Relaxed structures from a DFT study of an O vacancy near the interface of amorphous Al2O3 on amorphous SiO2

They can include metastable forms and reference structures, such as a clean host or a free molecule. Learned potentials proposed many of the starting structures, and made any amorphous part.

A periodic cell (Al104O295Si70, charge +2), relaxed in HSE06:
469
Lattice="11 11 0 -11 11 0 0 0 24.3453" pbc="T T T"
Al 2.334 8.432 0.006
Al 5.408 12.008 0.037
Al -9.114 9.144 0.06
Al -5.644 12.035 0.119
Al 2.484 13.845 0.083
Al 2.474 2.882 0.155
O 2.859 6.359 0.188
Si -4.012 7.438 0.278
Si 7.116 7.414 0.267
O 4.13 8.759 0.314
O -7.18 8.979 0.273
O 0.982 12.933 0.288
O 0.948 2.043 0.395
Si -2.225 5.186 0.41
O 4.105 13.129 0.421
Si -2.125 16.163 0.424
O 3.014 17.088 0.381
O -6.922 13.191 0.502
O 2.275 10.321 0.553
Al -5.024 15.816 0.587
Al 5.887 15.828 0.625
Al 0.75 11.226 0.739
Al -0.5 13.812 0.848
Al -0.528 2.87 0.912
O -8.775 10.732 0.901
O -3.442 4.382 1.171
O -5.036 6.542 1.217
O 6.046 6.547 1.191
Al -1.22 7.787 1.155
O -2.982 8.317 1.23
Al -10.468 11.453 1.182
O -1.541 12.518 1.222
O -3.374 15.363 1.158
Al -1.118 18.758 1.235
O 8.101 8.281 1.266
O -1.255 1.362 1.435
Al 3.761 10.107 1.503
O -1.518 6.055 1.619
O 1.736 19.195 1.611
O 1.838 8.02 1.665
Al -7.283 10.161 1.668
O 5.146 11.199 1.663
O -1.46 17.042 1.651
O 2.628 3.659 1.794
O -5.89 11.247 1.753
O 2.602 14.487 1.753
Al 2.373 6.355 1.91
Al 2.339 17.522 1.896
Al 4.162 13.843 2.12
O -5.584 15.104 2.082
O 5.378 15.062 2.116
Al -6.83 13.919 2.188
O -0.09 14.529 2.414
O -0.145 3.57 2.484
O -0.527 8.521 2.54
O 0.567 10.884 2.502
Al -2.521 12.262 2.583
O -0.517 19.536 2.643
Al 8.551 12.15 2.69
Al -3.624 9.098 2.82
Al 1.213 9.222 2.81
O -3.539 10.838 2.804
O 7.477 10.762 2.75
Al -0.707 5.201 2.946
O 1.166 5.543 2.884
Al 5.433 6.749 2.921
Al -5.639 6.813 2.934
Al 7.447 9.016 2.863
O -10.508 10.954 2.904
O 1.207 16.552 2.867
Al -3.913 4.087 2.976
O 5.844 8.409 3.044
O -5.225 8.481 2.963
O 7.11 13.224 3.002
Al -3.885 15.099 2.997
Al -0.672 16.141 2.973
Al 1.2 20.294 2.983
O 3.061 9.917 3.1
O -3.944 13.268 3.105
Al 1.535 14.683 3.14
Al 1.527 3.707 3.185
O 3.676 6.438 3.169
Al 5.947 11.818 3.187
O 3.611 17.553 3.223
O -7.96 9.875 3.26
Al -5.101 11.864 3.287
O 4.419 12.916 3.602
O -2.309 4.393 3.743
O -6.626 13.005 3.687
O -2.257 15.389 3.678
O -4.645 5.644 3.906
Al 0.283 11.904 3.917
O 1.648 12.983 3.898
O 1.604 2.07 3.98
O -1.45 12.327 3.999
O -4.686 16.569 3.957
O -2.644 8.367 4.072
O -2.587 19.319 4.137
O 9.349 12.137 4.234
O -0.857 6.276 4.303
Al -0.832 8.013 4.277
O -0.804 17.216 4.344
Al 0.173 1.073 4.372
O 2.743 15.059 4.425
Al -0.782 18.945 4.355
O 2.731 4.1 4.495
O 0.938 8.603 4.456
Al 3.867 10.318 4.588
O 0.983 19.498 4.566
O -5.486 10.831 4.708
O 5.58 10.826 4.674
Al 3.067 5.774 4.757
Al -7.167 10.29 4.752
Al 2.992 16.754 4.751
Al 3.148 13.32 4.932
Al -7.907 13.346 5.041
Al -1.899 5.194 5.3
Al -1.87 16.134 5.334
O 0.22 10.898 5.449
O -0.122 14.196 5.426
O 3.566 8.829 5.534
Al -1.61 13.307 5.458
O 3.008 11.515 5.568
O -0.242 2.497 5.699
Al -4.798 5.946 5.702
O -7.411 8.79 5.68
O -8.07 11.528 5.681
O 4.41 16.669 5.749
O 0.173 21.768 5.701
Al 7.917 8.097 5.828
Al -3.116 8.224 5.785
Al 9.034 12.889 5.8
Al -4.813 16.895 5.768
O 4.365 5.785 5.901
O 1.9 6.584 5.941
Al 1.872 8.33 5.873
O -3.026 17.292 6.029
Al 1.912 19.264 5.999
O -2.956 6.373 6.088
O -3.02 10.027 6.101
Al 6.636 10.954 6.131
O -2.63 14.604 6.059
O -4.88 7.7 6.172
O 6.131 7.71 6.19
O -1.187 8.318 6.157
O 8.015 9.874 6.195
Al -4.497 11.006 6.22
O 2.002 17.538 6.173
O -2.353 3.617 6.326
O 7.091 12.647 6.266
O -1.138 19.2 6.268
Al -1.302 10.385 6.459
Al 1.597 11.125 6.521
O -0.614 5.373 6.623
O -4.457 12.644 6.57
Al 9.748 10.076 6.74
Al -9.416 11.017 6.703
O 3.632 13.885 6.655
O -0.67 16.399 6.708
Al 4.766 8.586 6.761
O -1.52 12.182 6.798
O -7.587 13.971 6.851
O 6.127 15.511 6.87
Al -0.4 3.641 7.005
Al -6.24 8.502 6.954
Al 0.057 14.873 6.985
O -4.982 15.532 6.997
Al -3.924 14.142 7.115
O 9.336 11.818 7.194
Al 7.164 14.176 7.161
Al 4.36 15.537 7.177
Al 4.246 4.573 7.346
O 1.685 9.479 7.283
O -5.348 9.965 7.292
O 5.659 10.079 7.288
O -9.222 9.382 7.429
Al 1.444 5.768 7.484
Al -1.307 6.814 7.52
O 1.201 4.042 7.612
O 1.655 15.187 7.584
O 1.32 12.4 7.678
Al -1.168 17.759 7.673
O 1.204 1.243 7.878
Al 1.898 16.898 7.926
Al 2.181 2.715 8.19
O 3.081 5.715 8.234
O -0.842 10.421 8.207
Al 2.559 13.752 8.16
O 3.689 16.95 8.217
Al -0.444 12.259 8.311
O 0.324 6.869 8.381
O 3.976 8.738 8.392
O -0.74 14.061 8.378
Al -0.514 1.064 8.518
O -0.978 2.898 8.544
O -2.236 8.068 8.54
O -0.591 21.073 8.456
O -6.923 8.763 8.614
O 0.453 17.852 8.601
O -2.237 18.978 8.573
O -2.316 5.599 8.749
O -2.211 16.604 8.735
Al 2.395 9.33 8.932
O -3.567 14.251 8.884
O 4.317 14.679 8.943
Al 5.499 9.523 8.958
Al -5.249 9.65 9.044
O 7.275 14.237 8.961
Al -8.508 9.328 9.094
O -6.557 14.975 9.163
Al -2.041 9.675 9.267
Al -1.952 14.962 9.274
Al -2.068 3.955 9.421
Al -3.242 6.951 9.44
O -3.635 10.408 9.368
Al -3.36 17.791 9.379
O 6.267 8.122 9.607
Al -1.258 19.957 9.641
O -4.724 7.942 9.672
O -5.891 11.232 9.679
O 5.323 11.061 9.782
Al -4.938 14.918 9.823
O 2.556 10.822 9.895
O 2.073 13.662 9.879
Al 5.826 14.709 9.862
O 1.971 16.363 9.877
O 1.905 2.695 9.968
Al 3.352 5.185 9.995
O -8.567 10.823 10.022
Al 3.857 16.436 9.979
Al 0.597 6.824 10.133
O -4.644 16.622 10.097
O 1.917 8.084 10.16
O -0.063 12.015 10.163
O -0.233 0.856 10.313
O 1.545 5.349 10.303
O -5.292 5.359 10.348
Al 0.805 17.697 10.417
O 1.973 19.12 10.402
Al -4.272 11.776 10.455
O 8.138 12.229 10.723
Al 6.467 11.931 10.836
Al 1.636 12.228 10.784
O -2.622 12.33 10.82
O 4.083 6.631 10.907
O -1.446 9.94 10.875
O 9.056 9.893 10.896
Al -9.425 12.188 10.865
O -1.252 15.184 10.853
O -1.392 4.099 11.007
O -0.627 18.704 10.963
Al 5.938 7.118 11.136
Al 4.01 10.733 11.102
Al -6.907 10.934 11.08
O -4.914 13.66 11.103
Al 1.67 14.99 11.099
O -3.089 18.129 11.088
O -3.185 6.732 11.18
O -0.672 7.28 11.17
Si 9.439 11.402 11.208
Si -1.302 11.496 11.182
O 4.061 17.828 11.177
Al -5.078 7.035 11.26
O 5.847 13.582 11.269
Al 1.427 3.892 11.411
Si 3.007 7.775 11.411
O 3.882 9.082 11.521
O 3.241 4.122 11.71
Si -7.916 8.031 11.664
O -7.083 9.344 11.713
O 3.354 15.14 11.694
O -5.151 11.131 11.911
O 1.014 16.594 12.025
O 5.622 11.039 12.093
O 2.975 11.782 12.109
O -7.932 11.972 12.098
O 1.012 13.57 12.122
Si -1.866 18.378 12.075
O 0.831 2.272 12.22
Si -1.911 7.113 12.172
Si -1.774 15.478 12.348
O -3.481 4.077 12.526
Si -1.876 4.331 12.532
O -3.351 15.205 12.474
O 2.102 7.274 12.621
Si -4.503 14.116 12.646
O 6.044 7.838 12.723
O 9.847 11.69 12.733
O -0.783 11.847 12.673
O 0.879 4.865 12.772
O -4.947 7.829 12.809
Si 6.328 14.104 12.826
O -1.505 16.996 12.797
O 2.262 18.628 12.99
O -1.692 5.812 13.101
O -2.387 8.297 13.153
O -2.364 19.391 13.22
Si -0.344 1.965 13.348
Si 3.688 4.052 13.292
Si -0.143 13.211 13.272
O -5.705 14.959 13.314
Si 3.585 14.996 13.301
O -1.053 14.511 13.396
Si 1.614 17.205 13.45
O -1.294 3.228 13.524
Si -4.85 11.37 13.485
O -4.092 12.819 13.526
O 5.184 14.984 13.52
Si 1.663 5.993 13.579
O 6.696 12.743 13.629
Si 5.966 11.275 13.669
Si -7.735 12.128 13.733
Si 7.087 8.45 13.782
Si -3.88 8.497 13.81
Si 3.134 12.009 13.752
O -4.046 10.117 14.049
O 3.071 13.604 13.957
O -7.881 13.71 14.017
O 2.769 16.198 13.997
O 3.09 5.338 14.071
O 6.84 10.046 14.146
O -6.295 11.565 14.177
O 4.521 11.429 14.343
O -8.816 11.218 14.492
O 1.99 11.154 14.464
O 0.529 17.458 14.582
O 0.746 6.601 14.736
O 0.085 1.598 14.836
O 0.223 12.909 14.804
O 6.985 7.652 15.166
O -3.972 7.833 15.273
Si -9.944 11.57 15.604
Si 0.972 11.721 15.603
Si -0.035 17.495 16.103
O 0.287 21.267 16.101
Si 0.052 6.599 16.189
O 0.029 10.565 16.156
O -1.202 16.401 16.344
O -1.165 5.534 16.356
O -0.657 18.947 16.439
O -0.512 8.078 16.515
Si 6.863 7.793 16.767
O 1.846 12.338 16.787
Si -4.129 7.874 16.878
O -9.274 12.284 16.85
O 7.131 9.384 17.092
O 1.192 17.191 17.085
O 1.204 6.226 17.233
O 5.417 7.254 17.223
Si -0.312 20.301 17.249
O -5.594 7.339 17.296
Si -0.266 9.458 17.307
O -3.869 9.43 17.353
O -3.194 6.717 17.512
O 8.142 12.188 17.532
O -3.19 17.692 17.457
O -2.782 12.152 17.595
O 1.688 3.687 17.739
Si -2.124 5.53 17.678
Si -2.159 16.48 17.664
O 1.687 14.718 17.764
O -2.802 14.981 17.846
O -2.756 4.008 17.855
O 3.221 8.247 17.883
Si 7.924 10.565 17.922
O -7.803 8.348 17.973
O 9.423 9.981 17.972
Si -2.985 10.58 18.13
Si 1.867 2.159 18.175
Si 1.898 5.201 18.244
O 3.464 5.613 18.234
O -1.523 9.927 18.177
Si 1.887 13.18 18.152
Si 1.863 16.256 18.208
O 3.417 16.704 18.219
Si 4.238 7.046 18.273
Si -6.79 7.127 18.332
O 0.903 9.309 18.389
O 0.702 19.988 18.45
Si -2.963 13.511 18.536
Si 8.11 13.521 18.535
O -7.66 12.919 18.791
O -1.209 6.047 18.915
O 3.323 12.989 18.867
O -1.278 17.021 18.911
Si 2.357 9.045 18.977
Si -8.819 8.978 19.054
O 0.781 12.563 19.183
O -4.451 13.28 19.159
O 0.829 1.622 19.32
O 3.065 10.439 19.304
O 7.058 10.657 19.284
O -8.403 10.475 19.415
O 6.729 13.287 19.378
O -3.641 10.8 19.6
O 1.106 16.392 19.642
O -1.734 2.452 19.685
O 1.165 5.284 19.69
O 4.714 7.201 19.83
O -1.919 13.486 19.793
O -6.329 7.215 19.893
Si -7.611 11.768 19.932
Si 3.435 11.832 19.998
Si -4.633 11.976 20.126
Si -0.297 5.76 20.222
O -6.105 11.36 20.159
Si 6.47 11.882 20.168
Si -0.358 16.798 20.225
O 2.358 8.124 20.314
O 2.281 19.038 20.362
O 4.922 11.766 20.535
Si 0.798 12.345 20.808
Si 0.945 1.402 20.939
O -1.202 4.703 21.022
Si 3.663 7.487 21.039
Si -1.359 3.134 21.117
Si -7.379 7.508 21.111
O -1.222 15.729 21.062
O 2.371 12.154 21.193
O -8.446 12.341 21.227
Si -1.379 14.155 21.178
O -0.037 6.885 21.311
O -0.162 17.971 21.293
O -0.061 11.114 21.37
O 0.123 13.632 21.489
O 0.088 2.588 21.608
O -10.678 11.084 21.634
O 7.194 11.73 21.579
O -4.391 12.448 21.621
O 3.335 6.181 21.916
O 4.326 8.586 22.022
O -6.763 8.716 21.985
O 3.356 17.233 22.039
O -1.161 8.964 22.111
O -2.518 2.866 22.208
O -1.123 20.102 22.289
O -2.371 13.818 22.402
Si -0.049 7.872 22.571
Si -0.98 10.491 22.563
Si -0.06 18.891 22.6
O -2.404 11.219 22.716
Si 10.353 10.535 22.812
Si 7.912 12.475 22.792
Si -3.301 12.551 22.789
O 1.452 8.369 22.902
O 1.437 19.426 22.91
O 9.173 11.55 23.178
O 2.512 15.011 23.203
O 2.466 4.068 23.285
Si 3.406 5.362 23.306
Si 5.04 9.15 23.319
O 5.11 10.721 23.312
O -5.915 10.796 23.331
Si -6.151 9.235 23.351
Si 3.446 16.311 23.367
O 4.998 15.827 23.548
O -4.782 8.394 23.638
O 6.453 8.387 23.553
O -6.061 15.928 23.607
O -3.119 6.268 23.896
O -3.036 17.221 23.887
O -0.579 7.311 23.998
O -0.306 10.434 24.018
O 6.938 12.717 24.049
O -0.558 18.311 24.027
O -4.123 12.78 24.158
O -1.032 15.169 24.238
O -1.183 4.113 24.252
O 0.075 21.253 24.277

A periodic cell (Al104O295Si70, charge +1, net moment 1 μB), relaxed in HSE06:
469
Lattice="11 11 0 -11 11 0 0 0 24.3453" pbc="T T T"
Al 2.39 19.401 0.039
Al 2.364 8.415 0.054
Al -5.651 12.004 0.124
Al 5.372 11.998 0.137
Al 2.511 13.896 0.147
Al 2.502 2.922 0.154
O 2.867 6.351 0.212
Si 7.117 7.414 0.242
O 2.89 17.332 0.202
Si -3.876 7.414 0.278
O 1.051 1.963 0.38
Si -2.104 5.152 0.438
O -6.813 8.706 0.355
O 4.167 8.721 0.362
O 1.047 12.954 0.375
Si -2.117 16.147 0.403
O 4.087 13.148 0.518
O -6.926 13.167 0.515
O -8.632 10.284 0.594
O 2.346 10.296 0.612
Al -5.013 15.824 0.588
Al 6.002 15.815 0.61
Al -10.127 11.221 0.738
Al 0.841 11.223 0.773
Al -0.48 2.811 0.861
Al -0.485 13.802 0.851
O -3.364 15.352 1.138
O -3.35 4.351 1.173
O -4.938 6.54 1.201
O 6.065 6.548 1.183
Al -1.155 7.757 1.245
O 8.087 8.311 1.231
O -1.534 12.517 1.208
O 9.455 12.533 1.199
Al -1.155 18.758 1.206
O -2.911 8.297 1.281
Al -7.174 10.021 1.596
Al 3.811 10.036 1.601
O -1.452 17.035 1.624
O -1.443 6.033 1.665
O 1.857 8.001 1.711
O -5.867 11.197 1.734
O 1.884 18.991 1.692
O 2.643 3.708 1.781
O 5.138 11.194 1.754
O 2.654 14.683 1.774
Al 2.387 6.324 1.946
Al 2.4 17.314 1.932
O -5.566 15.112 2.081
O 5.443 15.09 2.098
Al -6.827 13.948 2.186
Al 4.181 13.926 2.189
O -0.068 3.558 2.408
O -0.079 14.534 2.405
O -10.378 10.868 2.489
O 0.601 10.87 2.526
O -0.491 8.529 2.614
Al -2.497 12.26 2.578
Al 8.505 12.267 2.574
O -0.469 19.523 2.568
Al 7.418 9.091 2.812
O -3.514 10.835 2.787
O 7.489 10.837 2.801
Al 1.267 20.196 2.849
Al -5.556 6.771 2.936
Al 5.442 6.779 2.917
Al -3.59 9.094 2.852
Al 1.241 9.201 2.877
O 1.195 16.524 2.924
Al -3.867 4.108 3.019
Al -0.674 5.146 3.015
O 1.207 5.545 2.988
O -5.19 8.453 2.983
O 5.817 8.461 2.965
Al -3.87 15.104 2.986
Al -0.674 16.144 2.966
O -3.919 13.269 3.09
O 7.087 13.265 3.132
Al 1.528 3.695 3.21
O 3.696 6.445 3.187
O -7.93 9.883 3.172
O 3.061 9.895 3.18
Al 1.526 14.68 3.182
O 3.698 17.421 3.188
Al -5.077 11.861 3.257
Al 5.932 11.852 3.282
O -6.587 12.99 3.636
O -2.235 4.372 3.712
O 4.413 12.975 3.654
O -2.241 15.386 3.672
Al 0.325 0.879 3.898
O 1.647 2.014 3.917
O -4.629 5.606 3.948
Al 0.306 11.896 3.933
O 1.664 12.993 3.887
O -4.631 16.607 3.925
O -1.422 12.346 3.99
O 9.609 12.374 3.96
O -2.587 19.381 4.048
O -2.615 8.406 4.119
O -0.843 6.277 4.338
Al -0.815 8.005 4.346
O -0.826 17.255 4.306
Al -0.782 18.983 4.299
O 2.751 15.064 4.447
O 2.783 4.072 4.45
O 0.97 8.576 4.524
O 0.987 19.545 4.485
Al -7.133 10.289 4.68
Al 3.84 10.34 4.674
O -5.451 10.84 4.684
O 5.54 10.85 4.744
Al 3.034 5.763 4.771
Al 3.059 16.741 4.774
Al -7.84 13.335 4.998
Al 3.142 13.349 5.001
Al -1.88 16.183 5.315
Al -1.592 2.417 5.373
O -0.152 3.395 5.394
Al -1.87 5.198 5.361
O -10.759 10.905 5.42
Al -1.597 13.346 5.438
O -0.1 14.223 5.448
O 0.227 10.914 5.474
O -7.408 8.788 5.589
O 3.558 8.865 5.628
O -8.011 11.533 5.597
O 2.974 11.556 5.626
Al 7.926 8.214 5.75
Al -4.772 16.94 5.739
O 4.403 5.761 5.834
Al -4.775 5.937 5.784
Al -3.129 8.219 5.825
O 4.42 16.668 5.83
Al 1.905 19.328 5.922
O -3.002 6.396 6.019
Al 1.871 8.354 5.968
O -2.622 14.644 6.049
O -2.987 17.389 6.008
O -2.649 3.648 6.069
O 2.004 6.618 6.123
O 6.13 7.747 6.083
O -3.041 10.037 6.141
O 7.99 10.043 6.066
O 2.019 17.585 6.095
O -1.159 19.316 6.147
O -4.905 7.72 6.218
O -1.16 8.36 6.203
Al -4.51 11.033 6.236
Al 6.527 11.018 6.268
Al 9.695 10.457 6.396
Al -1.321 10.423 6.464
Al -9.423 11.142 6.575
Al 1.566 11.175 6.595
O -4.443 12.672 6.605
O -0.71 5.513 6.748
O 9.472 12.265 6.702
O -7.465 13.976 6.7
O 3.534 13.954 6.717
O -0.695 16.435 6.686
Al 4.769 8.52 6.816
O -1.532 12.226 6.78
O 6.546 12.624 6.771
Al -6.292 8.537 6.919
Al -0.016 3.966 7.016
Al -0.013 14.894 7.03
O -4.91 15.593 6.986
Al -3.895 14.174 7.138
O 6.115 15.586 7.051
Al 7.124 14.158 7.196
Al 4.337 4.567 7.265
O -9.283 9.496 7.285
O -5.427 10.013 7.274
Al 4.36 15.533 7.286
O 1.681 9.535 7.359
O 5.742 9.914 7.377
Al -1.184 6.949 7.627
Al -1.169 17.86 7.566
O 1.274 1.493 7.659
O 1.552 4.259 7.68
O 1.262 12.455 7.741
O 1.552 15.221 7.692
Al 1.847 5.969 7.832
Al 1.88 16.927 7.79
O 10.288 10.532 8.061
Al 2.505 2.818 8.236
O -0.884 10.483 8.208
Al -0.493 1.353 8.252
O 3.545 5.891 8.34
Al 2.513 13.809 8.263
O 3.561 16.866 8.338
O -0.871 3.146 8.36
Al -0.509 12.316 8.354
O -0.875 14.119 8.398
O 0.48 6.993 8.465
O -2.261 8.147 8.516
O 3.957 8.71 8.476
O -7.056 8.771 8.538
O 0.493 17.859 8.458
O -1.983 19.18 8.565
O -2.286 16.762 8.734
O -2.271 5.74 8.777
O -3.643 14.335 8.935
Al -8.691 9.331 9.036
Al 2.388 9.378 9.009
Al 5.505 9.423 9.034
Al -5.339 9.635 9.017
O 7.379 14.346 8.999
O 4.298 14.627 9.012
O -6.748 14.652 8.999
Al -2.102 9.735 9.234
Al -2 4.094 9.342
O -3.713 10.408 9.337
Al -2.037 15.098 9.318
Al -0.786 20.288 9.291
Al -3.274 7.032 9.416
Al -3.07 18.16 9.466
O -4.798 7.95 9.643
O 6.345 8.015 9.668
O -5.975 11.142 9.743
O 5.263 10.961 9.81
Al -5.154 14.664 9.838
Al 5.869 14.739 9.848
O 1.902 2.707 9.932
O -8.626 10.822 9.995
O 2.537 10.859 9.97
O 1.998 13.703 9.973
O -0.25 1.024 10.091
Al 3.725 5.312 10.121
Al 3.741 16.365 10.145
O 1.754 5.448 10.183
Al 0.688 6.878 10.242
O -0.132 12.01 10.192
O 1.82 16.4 10.208
Al 0.739 17.812 10.249
O 1.912 8.216 10.309
O -5.346 5.352 10.403
O 8.102 11.999 10.441
O -5.363 16.297 10.41
O 1.975 19.102 10.367
Al -4.344 11.656 10.537
O 9.45 9.828 10.739
O -1.493 9.875 10.838
Al 6.451 11.887 10.759
Al -9.468 12.211 10.791
Al 1.593 12.234 10.838
O -1.276 4.136 10.923
O -2.695 12.232 10.901
O -1.301 15.203 10.884
Si 9.492 11.393 10.984
O -3.206 6.798 11.15
O 4.041 6.867 11.091
Al -7.011 10.821 11.12
O -5.051 13.435 11.117
Al 5.917 6.928 11.245
O -0.662 7.281 11.182
Al 4.004 10.78 11.177
Si -1.348 11.418 11.208
O 5.894 13.542 11.214
O -3.173 17.762 11.16
O 4.042 17.842 11.212
O -0.652 18.277 11.156
Al 1.516 3.931 11.27
Al -5.121 7.021 11.252
Al 1.597 14.941 11.321
Si 2.944 7.936 11.616
O 3.309 4.138 11.684
Si 2.972 18.961 11.695
O 3.376 15.141 11.761
O -7.3 9.323 11.915
O 3.72 9.264 11.894
O -5.198 10.936 11.959
Si -1.93 7.137 12.149
O 5.683 11.032 12.084
O 3.07 11.93 12.132
O -7.945 11.982 12.066
O 0.841 2.268 12.159
O 0.958 13.37 12.202
Si -1.9 18.098 12.17
O -3.441 15.042 12.331
O -3.402 4.03 12.358
Si -1.807 4.345 12.44
Si -1.851 15.315 12.396
O 9.763 11.777 12.519
O 0.892 4.901 12.606
Si -4.574 13.978 12.63
O 0.932 15.971 12.599
O 1.988 7.321 12.732
O -0.809 11.633 12.714
O -4.961 7.802 12.811
O 6.056 7.78 12.779
Si 6.416 14.073 12.751
O 2.035 18.388 12.86
O -1.716 5.818 13.053
O -1.697 16.775 13.055
Si -0.373 1.953 13.231
O -2.401 8.305 13.153
O -2.387 19.279 13.156
Si 3.672 4.009 13.287
Si -0.217 13.021 13.312
O -1.264 14.211 13.381
O -5.73 14.842 13.356
Si 3.685 15.049 13.369
O -1.232 3.274 13.47
Si -4.918 11.266 13.517
O -4.139 12.703 13.522
O 5.297 14.938 13.494
Si 1.618 5.949 13.565
Si 6.051 11.293 13.645
O 6.834 12.732 13.563
Si 1.623 16.993 13.608
Si -7.788 12.102 13.7
Si 7.109 8.428 13.806
Si -3.896 8.45 13.818
Si 3.214 12.099 13.773
O 3.052 5.299 14.044
O -7.957 13.685 13.992
O 3.104 13.684 14.042
O -4.112 10.046 14.148
O 6.893 10.038 14.126
O 3.024 16.303 14.137
O -6.359 11.54 14.189
O 4.626 11.537 14.341
O -8.871 11.186 14.447
O 2.098 11.197 14.483
O -0.046 1.454 14.712
O 0.665 6.409 14.757
O 0.609 17.419 14.762
O 0.153 12.77 14.851
O -3.939 7.737 15.263
O 7.045 7.743 15.26
Si -9.999 11.566 15.543
Si 1.019 11.646 15.613
O 0.171 10.407 16.14
Si -0.025 6.541 16.197
Si -0.055 17.507 16.212
O 0.335 21.271 16.186
O -1.205 5.455 16.44
O -0.661 8.013 16.417
O -1.227 16.414 16.443
O -0.707 18.966 16.475
O -9.332 12.44 16.692
O 1.804 12.306 16.83
Si -4.148 7.841 16.854
Si 6.867 7.849 16.86
O -5.619 7.281 17.224
O 5.39 7.324 17.248
O 1.137 6.323 17.281
O -3.938 9.415 17.306
Si -0.338 9.353 17.254
O 7.113 9.422 17.301
O 1.132 17.263 17.262
Si -0.311 20.297 17.296
O -3.22 6.728 17.567
O -2.867 12.177 17.596
O 8.148 12.196 17.588
O -3.225 17.715 17.562
O 1.699 3.797 17.67
O 1.698 14.738 17.669
Si -2.168 5.529 17.752
Si -2.184 16.505 17.756
O -2.812 4.022 17.931
O -7.813 8.296 17.927
O 3.21 8.364 17.932
O -2.837 15.007 17.943
O 9.462 10.008 18.043
Si 1.815 2.251 18.053
O -1.586 9.961 18.055
Si -3.062 10.582 18.072
Si 7.973 10.601 18.072
Si 1.859 13.219 18.138
Si 1.853 16.232 18.247
Si 1.852 5.282 18.262
O 3.409 5.728 18.282
Si -6.79 7.092 18.288
Si 4.212 7.144 18.305
O 3.411 16.672 18.265
O 0.717 9.022 18.412
O 0.685 19.904 18.49
Si -3.008 13.513 18.577
Si 8.003 13.532 18.572
O -7.737 12.96 18.716
O 3.296 13.006 18.849
O -1.264 6.07 18.988
Si -8.808 8.962 19.001
Si 2.195 9.015 18.997
O -1.269 17.047 18.984
O 0.717 1.734 19.147
O -8.419 10.494 19.2
O 0.745 12.721 19.223
O -4.489 13.287 19.224
O 6.518 13.295 19.209
O 2.609 10.523 19.292
O -3.741 10.763 19.541
O 7.284 10.781 19.537
O 1.101 5.271 19.706
O 1.106 16.239 19.692
O -1.957 2.446 19.832
O -6.273 7.235 19.834
Si -7.702 11.781 19.825
O -1.951 13.43 19.825
O 4.71 7.285 19.858
Si 3.327 11.801 19.932
Si -4.696 11.945 20.127
Si 6.333 11.964 20.135
O -6.202 11.412 20.154
O 4.832 11.416 20.219
Si -0.346 5.751 20.282
O 2.32 8.115 20.34
Si -0.336 16.732 20.27
O 2.368 19.115 20.368
Si 0.787 1.418 20.75
Si 0.8 12.394 20.825
O -1.291 4.711 21.07
Si -7.304 7.501 21.062
Si 3.648 7.53 21.065
O -8.624 12.248 21.096
O -1.268 15.693 21.069
O -0.042 0.136 21.248
Si -1.42 3.14 21.207
O 2.389 12.255 21.198
Si -1.439 14.126 21.208
O 0.002 11.087 21.306
O -0.037 6.842 21.397
O -0.014 17.83 21.374
O 0.086 2.635 21.535
O -4.41 12.302 21.646
O 6.633 12.35 21.644
O 0.041 13.586 21.597
O 3.362 6.208 21.932
O 3.4 17.181 21.929
O -6.653 8.602 22.047
O 4.274 8.641 22.057
O -1.101 8.978 22.141
O -1.054 19.985 22.091
O -2.413 2.816 22.433
O -2.489 13.848 22.399
Si -0.895 10.516 22.544
Si 10.115 10.524 22.503
Si -0.012 7.875 22.622
Si 0.015 18.873 22.592
O 8.671 11.209 22.708
O -2.316 11.255 22.702
Si -3.31 12.512 22.79
Si 7.723 12.502 22.806
O 1.498 8.357 22.935
O 1.524 19.341 22.923
O 2.484 4.08 23.264
Si 3.417 5.378 23.313
O 2.508 15.058 23.259
Si 3.445 16.353 23.312
Si -5.939 9.146 23.353
Si 5.034 9.152 23.351
O -5.898 10.717 23.377
O 5.118 10.721 23.385
O -4.522 8.38 23.547
O 6.441 8.36 23.511
O -6.054 15.924 23.612
O 4.971 15.898 23.624
O -3.008 6.225 23.911
O -3.015 17.225 23.876
O -0.15 21.545 23.921
O -0.189 10.516 23.978
O -0.532 18.37 24.027
O -0.53 7.362 24.065
O -1.007 4.168 24.239
O -4.125 12.724 24.164
O 6.899 12.715 24.176
O -1.019 15.152 24.223
